Relaxed point defects in SrHfN2 (R-3m)

Each is one defect in a periodic cell, named by the atoms that it adds and removes. Nearby atoms may have rearranged, and its site needn't be the most stable one. Unless it was free, the lattice is the bulk crystal's, which may come from another functional.

One N vacancy (Hf15N29Sr15), relaxed in r2SCAN:
59
Lattice="-5.0113 8.6798 0 8.3521 -0.9644 -5.9039 13.3634 -11.573 -17.7117" pbc="T T T"
N 18.376 -8.678 -21.834
N 16.703 -5.765 -21.794
N 15.05 -2.906 -21.796
Hf 18.385 -10.618 -20.66
Hf 16.704 -7.701 -20.658
Hf 14.923 -4.887 -20.722
N 16.7 -9.647 -19.486
N 15.028 -6.744 -19.49
N 13.361 -3.866 -19.49
Sr 15.043 -8.677 -17.731
Sr 13.363 -5.788 -17.726
Sr 8.349 -2.892 -17.681
Sr 11.697 -2.885 -17.732
N 13.353 -7.737 -15.938
N 11.674 -4.816 -15.934
N 10.004 -1.941 -15.895
Hf 11.676 -6.762 -14.751
Hf 10.126 -3.909 -14.824
Hf 11.68 -0.97 -14.753
Hf 8.359 -0.845 -14.823
N 10.036 -5.787 -13.592
N 13.375 -5.778 -13.595
N 11.695 -2.896 -13.596
N 6.69 0.011 -13.593
N 10.019 0.001 -13.6
Sr 8.356 -4.844 -11.771
Sr 11.691 -4.819 -11.818
Sr 6.663 -1.916 -11.773
Sr 10.048 -1.907 -11.77
Sr 5.014 0.964 -11.804
Sr 8.354 0.96 -11.814
N 6.68 -3.859 -10.035
N 10.024 -3.846 -10.03
N 5.023 -0.965 -10.038
N 8.351 -0.973 -10.025
N 3.345 1.938 -10.037
N 6.686 1.931 -10.027
Hf 8.365 -2.872 -8.855
Hf 6.674 -0.005 -8.856
Hf 5.014 2.882 -8.855
Hf 5.045 -2.892 -8.844
Hf 1.699 2.925 -8.843
N 6.677 -1.929 -7.681
N 5.009 0.962 -7.687
N 3.332 3.85 -7.685
Sr 5.007 -0.956 -5.919
Sr 3.343 1.932 -5.894
Sr 6.667 1.926 -5.92
Sr 1.674 4.812 -5.914
Sr 5.002 4.808 -5.92
N 3.337 0 -4.125
N 1.669 2.888 -4.121
N 0.014 5.798 -4.128
Hf 1.681 0.982 -2.949
Hf -0.017 3.816 -2.948
Hf -1.706 6.751 -2.942
N 0.001 1.937 -1.779
N -1.681 4.818 -1.781
N -3.341 7.706 -1.774
